Relaxed structures: Im-3m W(110) on P4/nmm TmOI(001)

10 cells of W(110) on 5 of TmOI(001), with [1-13] along [110]; the film is strained by +4.3% and +0.9% in the plane and −1.8% along its normal. The learned potential PET-MAD placed the film on the substrate, for up to three pairs of terminations. DFT then relaxed up to 6 Å on each side of the interface, with the rest of the substrate held and the rest of the film rigid, and the same atoms of each slab alone.

The interface (I20O20Tm20W60), relaxed in r2SCAN+rVV10:
120
Lattice="3.8527 3.8527 0 -11.5582 7.7054 0 0 0 43.2" pbc="T T F"
I -1.927 3.851 7.102
I 1.925 3.851 7.102
I -9.633 7.704 7.102
I -5.78 7.704 7.102
I -1.927 7.704 7.102
Tm 0.001 1.924 9.022
Tm -7.705 5.777 9.022
Tm -3.852 5.777 9.022
Tm 0.001 5.777 9.022
Tm -7.705 9.629 9.022
O -1.926 1.925 10.137
O -3.851 3.851 10.137
O 0.001 3.851 10.137
O -5.778 5.777 10.137
O -1.926 5.777 10.137
O -7.704 7.704 10.137
O -3.851 7.704 10.137
O -9.631 9.63 10.137
O -5.778 9.63 10.137
O -7.704 11.557 10.137
Tm -5.779 3.853 11.25
Tm -1.926 3.853 11.25
Tm 1.926 3.853 11.25
Tm -9.632 7.705 11.25
Tm -5.779 7.705 11.25
I 0 1.926 13.142
I -7.705 5.779 13.142
I -3.853 5.779 13.142
I 0 5.779 13.142
I -7.705 9.632 13.142
I -5.779 3.853 16.379
I -1.926 3.853 16.379
I 1.926 3.853 16.379
I -9.632 7.705 16.379
I -5.779 7.705 16.379
Tm -0.002 1.924 18.278
Tm -7.706 5.771 18.282
Tm -3.851 5.782 18.279
Tm 0 5.78 18.266
Tm -7.705 9.641 18.282
O -1.93 1.925 19.327
O 1.923 1.928 19.341
O -3.851 3.855 19.33
O -0.001 3.852 19.33
O -5.775 5.778 19.341
O -1.923 5.781 19.327
O -7.705 7.706 19.318
O 0.001 0.001 19.359
O -3.854 7.705 19.359
O -5.779 9.632 19.357
Tm -1.926 3.853 20.392
Tm 1.917 3.861 20.395
Tm -9.616 7.713 20.398
Tm -5.794 7.699 20.398
Tm -1.916 7.698 20.395
I 0.001 5.779 22.242
I -0.068 1.948 22.325
I -7.641 5.841 22.284
I -3.784 5.757 22.325
I -7.77 9.569 22.284
W -1.142 2.708 25.228
W -2.696 4.991 25.229
W 0.007 5.776 25.191
W -6.938 6.496 25.23
W -8.458 8.91 25.23
W -5.771 9.629 25.25
W 1.564 3.481 25.305
W -5.402 4.22 25.305
W -4.26 7.292 25.278
W -11.135 8.113 25.278
W -1.734 1.164 27.365
W 0.978 1.925 27.368
W -3.256 3.464 27.357
W -0.582 4.236 27.357
W -4.815 5.775 27.368
W -2.104 6.536 27.365
W -9.04 7.317 27.363
W -6.356 8.088 27.363
W -3.665 8.852 27.369
W -7.878 10.406 27.369
W -1.146 2.698 29.565
W 1.55 3.472 29.565
W -5.388 4.228 29.565
W -2.692 5.002 29.565
W 0.008 5.776 29.562
W -6.928 6.546 29.564
W -4.233 7.314 29.564
W -11.163 8.092 29.564
W -8.468 8.86 29.564
W -5.772 9.629 29.565
W -1.726 1.153 31.757
W 0.971 1.924 31.757
W -3.267 3.465 31.757
W -0.57 4.235 31.757
W -7.505 5.006 31.757
W -4.808 5.776 31.757
W -2.111 6.547 31.757
W -9.046 7.318 31.757
W -6.349 8.088 31.757
W -7.891 10.4 31.757
W -1.149 2.694 33.949
W 1.548 3.465 33.949
W -5.387 4.235 33.949
W -2.69 5.006 33.949
W 0.007 5.776 33.949
W -6.928 6.547 33.949
W -4.231 7.317 33.949
W -11.166 8.088 33.949
W -8.469 8.858 33.949
W -5.772 9.629 33.949
W -1.728 1.155 36.051
W 0.969 1.925 36.051
W -3.269 3.466 36.051
W -0.573 4.237 36.051
W -7.507 5.008 36.051
W -4.811 5.778 36.051
W -2.114 6.549 36.051
W -9.049 7.319 36.051
W -6.352 8.09 36.051
W -7.893 10.401 36.051

The strained slab of Im-3m W(110) alone (W60), relaxed in r2SCAN+rVV10:
60
Lattice="3.8527 3.8527 0 -11.5582 7.7054 0 0 0 24" pbc="T T F"
W -1.15 2.695 6.609
W 1.548 3.466 6.609
W -5.386 4.235 6.609
W -2.693 5.007 6.608
W 0.006 5.778 6.609
W -6.931 6.549 6.609
W -4.232 7.319 6.609
W -11.168 8.089 6.609
W -8.47 8.86 6.609
W -5.773 9.631 6.609
W -1.726 1.154 8.713
W 0.972 1.925 8.713
W -3.266 3.466 8.712
W -0.57 4.237 8.712
W -7.505 5.007 8.712
W -4.808 5.778 8.713
W -2.111 6.548 8.713
W -9.046 7.319 8.713
W -6.349 8.09 8.713
W -7.89 10.401 8.713
W -1.148 2.694 10.906
W 1.55 3.466 10.906
W -5.386 4.236 10.906
W -2.689 5.006 10.906
W 0.008 5.777 10.906
W -6.927 6.548 10.906
W -4.23 7.318 10.906
W -11.165 8.089 10.906
W -8.468 8.86 10.906
W -5.77 9.63 10.906
W -1.725 1.155 13.098
W 0.972 1.925 13.098
W -3.266 3.466 13.098
W -0.57 4.237 13.098
W -7.504 5.007 13.098
W -4.808 5.778 13.098
W -2.111 6.548 13.098
W -9.046 7.319 13.098
W -6.349 8.089 13.098
W -7.89 10.401 13.098
W -1.148 2.695 15.29
W 1.549 3.466 15.29
W -5.386 4.236 15.29
W -2.689 5.007 15.29
W 0.008 5.777 15.29
W -6.927 6.548 15.29
W -4.23 7.318 15.29
W -11.165 8.089 15.29
W -8.468 8.859 15.29
W -5.771 9.63 15.29
W -1.728 1.156 17.392
W 0.969 1.927 17.392
W -3.269 3.468 17.392
W -0.572 4.238 17.392
W -7.507 5.009 17.392
W -4.81 5.779 17.392
W -2.113 6.55 17.392
W -9.048 7.32 17.392
W -6.351 8.091 17.392
W -7.892 10.403 17.392
